Relaxed structures from a DFT study of the I2 stacking fault on (0001) in a random wurtzite Zn0.833Mg0.167O alloy

They can include metastable forms and reference structures, such as a clean host or a free molecule. Learned potentials proposed many of the starting structures, and made any amorphous part.

The alloy (Mg12O72Zn60), relaxed in r2SCAN:
144
Lattice="9.7194 -5.6115 0 0 11.223 0 0 1.8705 15.6269" pbc="T T T"
Zn 6.478 -1.87 0.314
Zn 9.716 -1.869 0.299
Mg 1.623 0.925 0.298
Zn 4.838 0.94 0.311
Zn 8.102 0.932 0.309
Mg 3.248 3.741 0.305
Zn 6.485 3.759 0.312
Zn 1.612 6.538 0.304
Zn 4.865 6.548 0.299
Zn 8.102 6.557 0.311
Zn 0.004 9.344 0.303
Zn 3.226 9.337 0.301
O 6.472 -1.864 2.286
O 1.625 0.93 2.265
O 4.863 0.927 2.286
O 8.094 0.932 2.285
O 0.01 3.74 2.279
O 3.242 3.742 2.272
O 6.476 3.738 2.293
O 9.715 3.733 2.283
O 1.615 6.539 2.282
O 4.856 6.554 2.277
O 8.105 6.552 2.292
O 3.234 9.35 2.277
Mg 4.845 -0.94 2.888
Zn 8.108 -0.944 2.9
Zn 0.02 1.871 2.912
Zn 3.242 1.87 2.905
Mg 6.475 1.866 2.887
Zn 9.717 1.859 2.916
Zn 1.629 4.671 2.922
Zn 4.853 4.687 2.912
Zn 8.099 4.677 2.911
Zn 3.228 7.483 2.903
Zn 6.478 7.489 2.908
Zn 1.613 10.286 2.906
O 4.854 -0.936 4.857
O 8.094 -0.943 4.88
O 0.001 1.872 4.885
O 3.251 1.873 4.881
O 6.478 1.875 4.857
O 9.713 1.872 4.897
O 1.624 4.679 4.899
O 4.873 4.675 4.887
O 8.087 4.686 4.889
O 3.236 7.488 4.881
O 6.482 7.476 4.885
O 1.621 10.298 4.882
Zn 6.461 -1.874 5.502
Zn 9.716 -1.872 5.512
Zn 1.629 0.95 5.508
Zn 4.874 0.926 5.505
Zn 8.078 0.926 5.507
Zn 3.254 3.744 5.512
Mg 6.485 3.728 5.5
Zn 9.713 3.759 5.498
Zn 4.852 6.55 5.504
Zn 1.622 6.555 5.523
Mg 8.106 6.553 5.494
Zn 3.241 9.361 5.511
O 6.47 -1.874 7.48
O 1.622 0.95 7.486
O 4.864 0.933 7.482
O 8.105 0.938 7.484
O 0.003 3.748 7.489
O 3.248 3.742 7.488
O 6.49 3.736 7.468
O 9.718 3.751 7.479
O 1.61 6.54 7.497
O 4.856 6.54 7.486
O 8.097 6.553 7.464
O 3.235 9.355 7.484
Zn 9.708 -3.736 8.112
Zn 4.855 -0.935 8.115
Zn 8.086 -0.939 8.103
Zn 3.251 1.874 8.117
Zn 6.483 1.869 8.116
Mg 1.631 4.666 8.101
Zn 4.879 4.662 8.119
Zn 8.099 4.689 8.11
Mg 0 7.5 8.089
Zn 3.233 7.482 8.107
Zn 6.478 7.476 8.112
Zn 1.614 10.302 8.103
O 4.856 -0.929 10.094
O 8.108 -0.933 10.09
O 0.003 1.878 10.095
O 3.243 1.879 10.102
O 6.485 1.868 10.097
O 1.626 4.697 10.08
O 4.855 4.679 10.102
O 8.102 4.676 10.092
O 0 7.465 10.066
O 3.237 7.477 10.093
O 6.475 7.479 10.094
O 1.618 10.292 10.088
Zn 8.092 -2.804 10.715
Zn 3.232 0.005 10.726
Zn 6.487 -0.01 10.721
Zn 1.618 2.829 10.726
Zn 4.875 2.809 10.736
Zn 8.117 2.802 10.718
Mg 0.002 5.607 10.727
Mg 3.243 5.617 10.731
Zn 6.482 5.605 10.724
Zn 1.609 8.418 10.705
Zn 4.85 8.422 10.714
Zn 0 11.23 10.719
O 8.103 -2.81 12.7
O 3.251 0.005 12.709
O 6.478 0 12.705
O 1.634 2.812 12.717
O 4.854 2.794 12.721
O 8.097 2.799 12.702
O 0.006 5.607 12.694
O 3.243 5.601 12.703
O 6.479 5.608 12.708
O 9.715 5.607 12.7
O 1.615 8.412 12.692
O 4.86 8.42 12.7
Zn 6.487 -1.872 13.324
Zn 9.717 -1.874 13.337
Zn 1.615 0.926 13.32
Mg 4.87 0.928 13.34
Zn 8.107 0.923 13.329
Mg 3.253 3.744 13.344
Zn 6.477 3.734 13.335
Zn 9.717 3.736 13.326
Zn 1.623 6.546 13.339
Zn 8.098 6.545 13.333
Zn 4.859 6.554 13.334
Zn 3.23 9.353 13.318
O 6.482 -1.868 15.303
O 1.617 0.935 15.302
O 4.853 0.932 15.309
O 8.097 0.934 15.305
O 0.009 3.737 15.313
O 3.224 3.75 15.305
O 6.476 3.745 15.321
O 9.717 3.736 15.301
O 1.629 6.538 15.311
O 4.858 6.546 15.31
O 8.106 6.553 15.31
O 3.235 9.341 15.298

The alloy (Mg12O72Zn60), relaxed in r2SCAN:
144
Lattice="9.7194 -5.6115 0 0 11.223 0 1.6199 -0.9353 15.6263" pbc="T T T"
Zn 8.102 -4.667 0.312
Zn 6.478 -1.87 0.314
Zn 9.716 -1.869 0.299
Mg 1.623 0.924 0.297
Zn 4.838 0.94 0.311
Zn 8.101 0.932 0.309
Mg 3.249 3.741 0.305
Zn 9.724 3.732 0.305
Zn 6.486 3.758 0.312
Zn 1.612 6.537 0.304
Zn 4.866 6.547 0.299
Zn 3.226 9.336 0.302
O 8.105 -4.671 2.293
O 6.472 -1.863 2.286
O 9.73 -1.872 2.279
O 1.626 0.93 2.265
O 4.863 0.927 2.286
O 8.094 0.933 2.285
O 3.242 3.742 2.272
O 6.476 3.738 2.294
O 9.715 3.734 2.284
O 1.615 6.54 2.282
O 4.856 6.554 2.278
O 3.234 9.352 2.278
Zn 6.478 -3.733 2.906
Zn 9.74 -3.741 2.912
Mg 4.846 -0.939 2.889
Zn 8.108 -0.944 2.9
Zn 3.242 1.87 2.906
Mg 6.475 1.866 2.888
Zn 9.716 1.86 2.915
Zn 1.629 4.671 2.922
Zn 4.853 4.687 2.913
Zn 8.099 4.677 2.912
Zn 3.228 7.485 2.901
Zn 1.613 10.286 2.908
O 6.484 -3.744 4.883
O 9.721 -3.741 4.885
O 1.62 -0.925 4.884
O 4.855 -0.934 4.858
O 8.095 -0.942 4.88
O 3.251 1.873 4.882
O 6.477 1.875 4.857
O 9.711 1.875 4.896
O 1.624 4.68 4.899
O 4.872 4.675 4.888
O 8.086 4.685 4.89
O 3.237 7.492 4.879
Mg 8.105 -4.67 5.492
Zn 3.242 -1.859 5.513
Zn 6.462 -1.872 5.504
Zn 9.716 -1.872 5.511
Zn 1.629 0.95 5.511
Zn 4.874 0.927 5.51
Zn 8.077 0.927 5.505
Zn 3.253 3.742 5.513
Mg 6.483 3.728 5.502
Zn 9.713 3.76 5.502
Zn 1.622 6.559 5.515
Zn 4.854 6.552 5.498
O 8.093 -4.673 7.462
O 3.238 -1.863 7.488
O 6.473 -1.869 7.481
O 9.725 -1.865 7.488
O 1.62 0.949 7.488
O 4.865 0.934 7.486
O 8.106 0.939 7.483
O 3.243 3.741 7.489
O 6.485 3.735 7.47
O 9.717 3.75 7.483
O 1.612 6.55 7.49
O 4.858 6.547 7.48
Zn 6.479 -3.741 8.111
Zn 9.7 -3.74 8.112
Zn 1.614 -0.922 8.108
Zn 4.859 -0.933 8.124
Zn 8.094 -0.936 8.103
Zn 3.249 1.869 8.126
Zn 6.488 1.866 8.121
Mg 9.72 1.884 8.089
Mg 1.629 4.683 8.091
Zn 4.871 4.674 8.11
Zn 8.095 4.687 8.111
Zn 3.236 7.484 8.102
O 6.477 -3.736 10.091
O 9.725 -3.741 10.093
O 1.621 -0.932 10.094
O 4.863 -0.929 10.104
O 8.106 -0.938 10.09
O 3.246 1.886 10.11
O 6.477 1.873 10.102
O 9.721 1.869 10.065
O 1.621 4.658 10.067
O 4.859 4.671 10.093
O 8.094 4.672 10.094
O 3.237 7.485 10.089
Zn 8.104 -2.813 10.72
Zn 3.236 0.008 10.729
Zn 6.497 0.002 10.734
Zn 9.736 0.002 10.714
Mg 1.616 2.801 10.726
Mg 4.869 2.813 10.729
Zn 8.11 2.795 10.724
Zn 3.229 5.61 10.706
Zn 6.472 5.617 10.717
Zn 9.712 5.61 10.716
Zn 1.612 8.416 10.718
Zn 4.852 8.418 10.726
O 4.871 -2.802 12.709
O 8.097 -2.805 12.705
O 3.253 0.004 12.721
O 6.474 -0.012 12.72
O 9.717 -0.006 12.698
O 1.625 2.801 12.694
O 4.865 2.795 12.702
O 8.1 2.801 12.706
O 3.235 5.606 12.693
O 6.48 5.615 12.701
O 9.722 5.607 12.701
O 1.614 8.411 12.698
Zn 8.107 -4.677 13.324
Mg 6.489 -1.877 13.339
Zn 9.726 -1.882 13.327
Zn 1.617 0.932 13.337
Mg 4.873 0.937 13.343
Zn 8.097 0.928 13.334
Zn 3.243 3.739 13.337
Zn 6.48 3.747 13.333
Zn 9.719 3.739 13.334
Zn 1.617 6.54 13.325
Zn 4.85 6.546 13.319
Zn 3.234 9.34 13.32
O 8.103 -4.674 15.304
O 6.473 -1.874 15.308
O 9.717 -1.871 15.303
O 1.629 0.931 15.313
O 4.844 0.944 15.305
O 8.096 0.939 15.32
O 3.249 3.732 15.31
O 6.479 3.739 15.309
O 9.726 3.747 15.31
O 1.618 6.541 15.301
O 4.855 6.534 15.299
O 3.236 9.351 15.302

The alloy (Mg12O72Zn60), relaxed in r2SCAN:
144
Lattice="9.7194 -5.6115 0 0 11.223 0 -1.6199 -0.9353 15.6258" pbc="T T T"
Zn 8.102 -4.667 0.311
Zn 3.227 -1.886 0.303
Zn 6.478 -1.871 0.314
Mg 1.623 0.925 0.298
Zn 4.837 0.939 0.312
Zn 8.101 0.931 0.308
Zn -0.003 3.743 0.299
Mg 3.247 3.741 0.306
Zn 6.486 3.758 0.313
Zn 1.612 6.537 0.304
Zn 4.866 6.547 0.3
Zn 0.004 9.343 0.304
O 8.105 -4.671 2.291
O 3.234 -1.871 2.278
O 6.472 -1.864 2.286
O 1.625 0.931 2.264
O 4.863 0.927 2.287
O 8.094 0.932 2.284
O 0.01 3.74 2.279
O 3.241 3.742 2.272
O 6.477 3.739 2.294
O 1.615 6.54 2.283
O 4.857 6.554 2.279
O -0.005 9.345 2.283
Zn 6.479 -3.734 2.908
Zn 1.613 -0.937 2.907
Mg 4.846 -0.94 2.889
Zn 8.109 -0.944 2.9
Zn 0.02 1.871 2.912
Zn 3.241 1.87 2.906
Mg 6.475 1.867 2.887
Zn 1.628 4.671 2.923
Zn 4.853 4.687 2.913
Zn 8.1 4.678 2.913
Zn -0.003 7.472 2.914
Zn 3.228 7.484 2.901
O 6.484 -3.746 4.885
O 1.621 -0.925 4.883
O 4.855 -0.936 4.859
O 8.095 -0.943 4.88
O 0.002 1.872 4.885
O 3.25 1.872 4.882
O 6.477 1.877 4.857
O 1.622 4.68 4.9
O 4.872 4.675 4.888
O 8.088 4.688 4.891
O -0.008 7.488 4.895
O 3.237 7.491 4.879
Mg 8.107 -4.668 5.497
Zn 3.241 -1.86 5.514
Zn 6.463 -1.873 5.505
Zn 1.628 0.949 5.512
Zn 4.874 0.926 5.505
Zn 8.078 0.928 5.504
Zn -0.004 3.738 5.516
Zn 3.252 3.742 5.511
Mg 6.485 3.73 5.5
Zn 1.622 6.559 5.515
Zn 4.853 6.552 5.5
Zn -0.006 9.372 5.503
O 8.098 -4.668 7.467
O 3.236 -1.865 7.488
O 6.475 -1.873 7.482
O 1.621 0.947 7.489
O 4.867 0.932 7.481
O 8.106 0.942 7.481
O 0.005 3.746 7.492
O 3.242 3.74 7.487
O 6.488 3.74 7.469
O 1.61 6.55 7.489
O 4.855 6.542 7.481
O -0.001 9.364 7.483
Zn 6.474 -3.748 8.112
Zn 1.615 -0.922 8.116
Zn 4.859 -0.937 8.118
Zn 8.093 -0.93 8.104
Zn -0.009 1.871 8.128
Zn 3.254 1.869 8.117
Zn 6.484 1.872 8.112
Mg 1.629 4.683 8.09
Zn 4.87 4.665 8.11
Zn 8.099 4.691 8.114
Mg 0 7.499 8.088
Zn 3.233 7.482 8.104
O 6.485 -3.742 10.092
O 1.622 -0.93 10.101
O 4.864 -0.94 10.098
O 8.102 -0.946 10.091
O 0.005 1.886 10.111
O 3.235 1.873 10.101
O 6.483 1.871 10.093
O 1.619 4.666 10.066
O 4.854 4.672 10.093
O 8.101 4.68 10.096
O -0.001 7.486 10.064
O 3.234 7.484 10.091
Zn 4.861 -2.819 10.719
Mg 8.095 -2.811 10.72
Zn -0.002 0.01 10.73
Zn 3.253 0.003 10.734
Zn 6.49 0 10.718
Mg 1.627 2.816 10.732
Zn 4.863 2.798 10.723
Zn 8.107 2.805 10.72
Zn 0.006 5.618 10.703
Zn 3.225 5.611 10.713
Zn 6.471 5.609 10.716
Zn 1.608 8.417 10.726
O 4.857 -2.807 12.704
O 8.104 -2.81 12.69
O 0.014 0.004 12.721
O 3.233 -0.012 12.72
O 6.476 -0.006 12.704
O 1.624 2.797 12.704
O 4.86 2.802 12.708
O 8.097 2.799 12.699
O -0.002 5.607 12.689
O 3.24 5.613 12.697
O 6.483 5.606 12.7
O 1.631 8.421 12.707
Zn 8.097 -4.678 13.335
Mg 3.25 -1.878 13.338
Zn 6.486 -1.883 13.327
Mg 1.633 0.939 13.343
Zn 4.855 0.928 13.335
Zn 8.097 0.928 13.324
Zn 0.001 3.74 13.335
Zn 3.24 3.748 13.335
Zn 6.48 3.737 13.332
Zn 1.612 6.546 13.32
Zn 4.867 6.545 13.322
Zn -0.004 9.341 13.322
O 8.108 -4.68 15.311
O 3.233 -1.874 15.307
O 6.476 -1.872 15.303
O 1.604 0.944 15.305
O 4.855 0.939 15.321
O 8.098 0.93 15.3
O 0.008 3.732 15.308
O 3.238 3.74 15.311
O 6.486 3.746 15.309
O 1.616 6.535 15.299
O 4.862 6.549 15.302
O -0.003 9.351 15.303

The alloy (Mg12O72Zn60), relaxed in r2SCAN:
144
Lattice="9.7194 -5.6115 0 0 11.223 0 1.6199 0.9353 15.6259" pbc="T T T"
Zn 6.478 -1.867 0.312
Zn 9.719 -1.868 0.296
Mg 1.622 0.927 0.315
Zn 4.832 0.944 0.308
Zn 8.101 0.931 0.307
Mg 3.248 3.741 0.319
Zn 9.725 3.732 0.3
Zn 6.485 3.761 0.312
Zn 1.614 6.533 0.3
Zn 4.868 6.546 0.298
Zn 8.107 6.559 0.307
Zn 3.225 9.338 0.302
O 6.473 -1.862 2.285
O 9.731 -1.871 2.278
O 1.625 0.932 2.277
O 4.86 0.929 2.284
O 8.094 0.932 2.283
O 3.241 3.743 2.282
O 6.476 3.74 2.294
O 9.715 3.733 2.28
O 1.616 6.537 2.281
O 4.857 6.554 2.278
O 8.108 6.554 2.289
O 3.233 9.351 2.277
Zn 9.738 -3.737 2.917
Mg 4.845 -0.939 2.886
Zn 8.11 -0.944 2.9
Zn 3.243 1.871 2.915
Mg 6.475 1.867 2.884
Zn 9.717 1.859 2.911
Zn 1.626 4.672 2.931
Zn 4.854 4.688 2.917
Zn 8.1 4.678 2.909
Zn 3.228 7.483 2.899
Zn 6.48 7.49 2.904
Zn 1.613 10.283 2.909
O 9.72 -3.737 4.89
O 4.854 -0.936 4.855
O 8.095 -0.942 4.881
O 3.251 1.875 4.89
O 6.477 1.875 4.853
O 9.711 1.873 4.892
O 1.622 4.678 4.908
O 4.871 4.675 4.892
O 8.087 4.686 4.887
O 3.236 7.489 4.878
O 6.484 7.478 4.881
O 1.62 10.296 4.884
Zn 6.462 -1.873 5.5
Zn 9.713 -1.871 5.524
Zn 1.628 0.948 5.508
Zn 4.876 0.925 5.506
Zn 8.077 0.928 5.505
Zn 3.254 3.744 5.522
Mg 6.486 3.727 5.498
Zn 9.712 3.757 5.5
Zn 1.621 6.561 5.518
Zn 4.854 6.553 5.5
Mg 8.105 6.552 5.493
Zn 3.242 9.361 5.511
O 6.471 -1.873 7.477
O 9.718 -1.862 7.504
O 1.619 0.943 7.486
O 4.865 0.931 7.481
O 8.102 0.943 7.483
O 3.245 3.743 7.501
O 6.49 3.736 7.466
O 9.717 3.746 7.48
O 4.861 6.545 7.48
O 8.096 6.55 7.462
O 1.609 6.551 7.492
O 3.236 9.355 7.485
Zn 9.707 -3.745 8.113
Zn 4.856 -0.937 8.115
Zn 8.079 -0.928 8.107
Zn 3.249 1.864 8.113
Zn 6.479 1.871 8.119
Mg 9.716 1.884 8.093
Mg 1.627 4.685 8.091
Zn 4.884 4.671 8.112
Zn 8.099 4.687 8.109
Zn 3.237 7.479 8.102
Zn 6.483 7.48 8.11
Zn 1.613 10.295 8.104
O 9.722 -3.732 10.089
O 4.857 -0.938 10.089
O 8.095 -0.93 10.087
O 3.24 1.879 10.09
O 6.472 1.873 10.093
O 9.716 1.869 10.065
O 1.615 4.664 10.06
O 4.862 4.672 10.087
O 8.106 4.674 10.085
O 3.241 7.474 10.083
O 6.487 7.481 10.085
O 1.619 10.282 10.084
Zn 6.479 -1.871 10.716
Mg 9.714 -1.86 10.693
Zn 1.621 0.929 10.705
Zn 4.847 0.93 10.725
Zn 8.099 0.944 10.72
Zn 6.487 3.75 10.721
Zn 9.722 3.729 10.719
Mg 3.233 3.754 10.695
Zn 1.612 6.531 10.698
Zn 4.868 6.543 10.708
Zn 8.111 6.543 10.712
Zn 3.237 9.343 10.71
O 6.483 -1.869 12.699
O 9.719 -1.866 12.669
O 1.626 0.941 12.693
O 4.873 0.938 12.708
O 8.088 0.933 12.705
O 3.249 3.734 12.669
O 6.476 3.734 12.704
O 9.723 3.741 12.699
O 1.62 6.543 12.685
O 4.863 6.534 12.692
O 8.109 6.545 12.695
O 3.245 9.346 12.692
Zn 8.107 -2.806 13.319
Zn 3.247 -0.004 13.314
Mg 6.477 -0.011 13.332
Zn 9.717 0.001 13.318
Zn 1.618 2.823 13.322
Mg 4.855 2.805 13.327
Zn 8.105 2.808 13.331
Zn 3.232 5.599 13.32
Zn 6.495 5.609 13.324
Zn 9.731 5.614 13.326
Zn 1.625 8.411 13.318
Zn 4.867 8.402 13.314
O 8.105 -2.802 15.303
O 3.237 0.005 15.302
O 6.472 -0.001 15.306
O 9.718 -0.002 15.3
O 1.634 2.802 15.304
O 4.837 2.818 15.297
O 8.094 2.81 15.323
O 3.252 5.599 15.302
O 6.475 5.609 15.308
O 9.726 5.618 15.309
O 1.619 8.411 15.3
O 4.857 8.406 15.3

The alloy (Mg12O72Zn60), relaxed in r2SCAN:
144
Lattice="9.7194 -5.6115 0 0 11.223 0 -1.6199 0.9353 15.6265" pbc="T T T"
Zn 8.107 -4.663 0.306
Zn 6.479 -1.868 0.31
Mg 1.623 0.926 0.316
Zn 4.832 0.942 0.309
Zn 8.099 0.932 0.307
Zn -0.002 3.743 0.296
Mg 3.247 3.74 0.32
Zn 6.484 3.761 0.312
Zn 1.612 6.532 0.3
Zn 4.867 6.543 0.297
Zn 0.006 9.345 0.301
Zn 3.225 9.335 0.302
O 8.107 -4.669 2.289
O 6.472 -1.862 2.284
O 1.625 0.932 2.278
O 4.86 0.929 2.284
O 8.093 0.933 2.283
O 0.01 3.741 2.278
O 3.241 3.742 2.283
O 6.475 3.74 2.294
O 1.615 6.537 2.281
O 4.857 6.553 2.276
O -0.004 9.345 2.281
O 3.233 9.35 2.277
Zn 6.479 -3.733 2.902
Mg 4.845 -0.939 2.885
Zn 8.109 -0.944 2.899
Zn 0.018 1.875 2.917
Zn 3.243 1.871 2.915
Mg 6.474 1.867 2.885
Zn 1.626 4.671 2.93
Zn 4.854 4.688 2.918
Zn 8.1 4.679 2.909
Zn -0.003 7.47 2.911
Zn 3.228 7.482 2.899
Zn 1.613 10.283 2.909
O 1.62 -0.927 4.884
O 4.853 -0.935 4.854
O 8.096 -0.943 4.881
O 0.001 1.874 4.89
O 3.251 1.875 4.89
O 6.477 1.876 4.854
O 1.623 4.678 4.908
O 4.872 4.675 4.892
O 8.088 4.687 4.887
O -0.007 7.485 4.893
O 3.236 7.489 4.877
O 6.485 7.478 4.88
Mg 8.106 -4.67 5.493
Zn 3.242 -1.862 5.511
Zn 6.461 -1.873 5.499
Zn 1.628 0.948 5.509
Zn 4.875 0.925 5.506
Zn 8.078 0.929 5.503
Zn -0.005 3.74 5.524
Zn 3.254 3.744 5.522
Mg 6.486 3.728 5.498
Zn 1.622 6.559 5.518
Zn 4.855 6.554 5.499
Zn -0.007 9.369 5.501
O 8.097 -4.672 7.462
O 3.236 -1.869 7.485
O 6.469 -1.871 7.476
O 1.62 0.943 7.486
O 4.864 0.931 7.482
O 8.103 0.944 7.481
O 0.002 3.749 7.504
O 3.248 3.743 7.502
O 6.492 3.738 7.465
O 1.61 6.548 7.493
O 4.862 6.548 7.48
O -0.002 9.358 7.481
Zn 6.484 -3.741 8.11
Zn 1.614 -0.927 8.106
Zn 4.854 -0.936 8.117
Zn 8.08 -0.929 8.099
Zn -0.011 1.866 8.116
Zn 3.248 1.864 8.117
Zn 6.479 1.873 8.113
Mg 1.63 4.682 8.096
Zn 4.885 4.674 8.109
Zn 8.101 4.689 8.11
Mg -0.001 7.495 8.09
Zn 3.237 7.479 8.102
O 6.489 -3.735 10.085
O 4.852 -0.934 10.091
O 8.095 -0.929 10.079
O 0.003 1.879 10.091
O 3.238 1.879 10.094
O 6.474 1.877 10.089
O 1.622 4.657 10.066
O 4.867 4.679 10.084
O 8.107 4.676 10.087
O 0.001 7.477 10.062
O 3.24 7.472 10.083
O 1.621 10.282 10.085
Zn 8.11 -4.677 10.715
Zn 6.477 -1.86 10.71
Zn 1.617 0.927 10.719
Zn 4.855 0.939 10.722
Zn 8.098 0.942 10.707
Mg -0.009 3.754 10.694
Mg 3.25 3.754 10.7
Zn 6.485 3.751 10.716
Zn 1.613 6.525 10.702
Zn 4.872 6.55 10.706
Zn 0.004 9.338 10.713
Zn 3.236 9.337 10.717
O 8.105 -4.673 12.698
O 6.479 -1.867 12.694
O 1.634 0.939 12.706
O 4.845 0.934 12.707
O 8.101 0.935 12.69
O 0.011 3.733 12.669
O 3.23 3.731 12.675
O 6.48 3.742 12.701
O 1.621 6.53 12.688
O 4.865 6.543 12.691
O 0.004 9.345 12.693
O 3.239 9.351 12.699
Zn 8.104 -2.791 13.323
Zn 0.01 -0.005 13.315
Mg 3.236 -0.013 13.332
Zn 6.475 0.01 13.316
Mg 1.618 2.806 13.331
Zn 4.854 2.814 13.329
Zn 8.101 2.804 13.322
Zn -0.008 5.597 13.322
Zn 3.252 5.598 13.322
Zn 6.488 5.615 13.328
Zn 1.625 8.396 13.314
Zn 4.859 8.411 13.317
O 4.863 -2.803 15.303
O 8.115 -2.81 15.307
O -0.002 0.004 15.303
O 3.231 -0.002 15.306
O 6.478 0 15.301
O 1.598 2.818 15.299
O 4.852 2.811 15.32
O 8.098 2.8 15.303
O 0.012 5.598 15.304
O 3.234 5.606 15.305
O 6.486 5.618 15.311
O 1.617 8.404 15.299

The alloy (Mg12O72Zn60), relaxed in r2SCAN:
144
Lattice="9.7194 -5.6115 0 0 11.223 0 0 -1.8705 15.6258" pbc="T T T"
Zn 8.105 -4.663 0.308
Zn 3.226 -1.886 0.302
Zn 6.48 -1.866 0.311
Mg 1.623 0.927 0.313
Zn 4.831 0.944 0.306
Zn 8.1 0.933 0.309
Zn -0.001 3.743 0.296
Mg 3.246 3.739 0.317
Zn 6.483 3.761 0.312
Zn 1.613 6.534 0.303
Zn 4.866 6.545 0.3
Zn 0.005 9.346 0.301
O 8.107 -4.669 2.291
O 3.233 -1.873 2.277
O 6.473 -1.862 2.284
O 1.625 0.931 2.276
O 4.86 0.929 2.283
O 8.093 0.932 2.285
O 0.011 3.741 2.278
O 3.24 3.742 2.28
O 6.475 3.74 2.294
O 9.715 3.733 2.281
O 1.615 6.537 2.283
O 4.857 6.553 2.279
Zn 6.479 -3.732 2.904
Zn 1.613 -0.94 2.909
Mg 4.845 -0.939 2.885
Zn 8.109 -0.944 2.9
Zn 0.018 1.874 2.917
Zn 3.243 1.87 2.914
Mg 6.474 1.867 2.884
Zn 9.716 1.859 2.912
Zn 1.626 4.671 2.931
Zn 4.853 4.688 2.917
Zn 8.1 4.678 2.909
Zn 3.228 7.483 2.901
O 6.484 -3.745 4.881
O 1.62 -0.928 4.883
O 4.854 -0.936 4.854
O 8.096 -0.943 4.881
O 0.001 1.874 4.89
O 3.251 1.874 4.889
O 6.477 1.875 4.854
O 9.712 1.873 4.894
O 1.623 4.678 4.908
O 4.871 4.675 4.892
O 8.088 4.686 4.888
O 3.236 7.489 4.879
Mg 8.105 -4.67 5.493
Zn 3.242 -1.862 5.511
Zn 6.461 -1.873 5.501
Zn 9.714 -1.871 5.524
Zn 1.628 0.947 5.508
Zn 4.875 0.924 5.505
Zn 8.078 0.928 5.504
Zn 3.254 3.744 5.522
Mg 6.486 3.728 5.497
Zn 9.712 3.757 5.5
Zn 1.622 6.56 5.52
Zn 4.854 6.553 5.501
O 8.094 -4.672 7.462
O 3.237 -1.869 7.484
O 6.47 -1.872 7.478
O 1.619 0.942 7.485
O 4.865 0.929 7.481
O 8.104 0.942 7.481
O 0.002 3.75 7.504
O 3.247 3.741 7.501
O 6.491 3.737 7.465
O 9.717 3.745 7.481
O 1.611 6.549 7.494
O 4.861 6.546 7.482
Zn 6.482 -3.741 8.114
Zn 9.707 -3.745 8.111
Zn 1.614 -0.929 8.106
Zn 4.855 -0.939 8.119
Zn 8.08 -0.929 8.104
Zn 3.249 1.861 8.113
Zn 6.48 1.871 8.111
Mg 9.718 1.884 8.092
Mg 1.631 4.683 8.094
Zn 4.884 4.672 8.11
Zn 8.101 4.688 8.108
Zn 3.238 7.48 8.105
O 6.484 -3.735 10.089
O 1.62 -0.941 10.084
O 4.854 -0.938 10.092
O 8.099 -0.931 10.085
O -0.001 1.879 10.087
O 3.24 1.873 10.09
O 6.477 1.873 10.087
O 1.624 4.659 10.064
O 4.863 4.673 10.086
O 8.106 4.676 10.085
O 0 7.479 10.064
O 3.241 7.474 10.085
Zn 8.107 -4.678 10.711
Zn 3.233 -1.882 10.724
Zn 6.482 -1.858 10.721
Mg 9.718 -1.861 10.692
Zn 1.614 0.93 10.706
Zn 4.859 0.935 10.718
Zn 8.099 0.94 10.713
Mg 3.244 3.744 10.698
Zn 6.486 3.747 10.711
Zn 1.614 6.527 10.699
Zn 4.869 6.541 10.712
Zn 0.003 9.34 10.717
O 8.096 -4.671 12.694
O 3.253 -1.87 12.706
O 6.468 -1.871 12.706
O 1.624 0.932 12.693
O 4.856 0.93 12.701
O 8.103 0.937 12.697
O 0 3.743 12.666
O 3.241 3.73 12.672
O 6.486 3.739 12.695
O 1.623 6.538 12.686
O 4.859 6.548 12.697
O 0.005 9.354 12.696
Zn 9.715 -5.601 13.323
Mg 4.858 -2.818 13.331
Zn 8.104 -2.793 13.318
Mg 3.237 -0.002 13.319
Zn 6.484 0.005 13.329
Zn 1.611 2.809 13.322
Zn 4.865 2.806 13.324
Zn 8.106 2.807 13.329
Zn 0.003 5.605 13.323
Zn 3.244 5.592 13.316
Zn 6.478 5.609 13.319
Zn 1.629 8.407 13.313
O 4.852 -2.807 15.305
O 8.1 -2.805 15.3
O 0.014 -0.004 15.308
O 3.217 0.011 15.292
O 6.474 0.006 15.322
O 9.718 -0.005 15.302
O 1.631 2.796 15.303
O 4.853 2.803 15.307
O 8.105 2.813 15.311
O 3.236 5.6 15.3
O 6.482 5.615 15.304
O 1.618 8.421 15.301
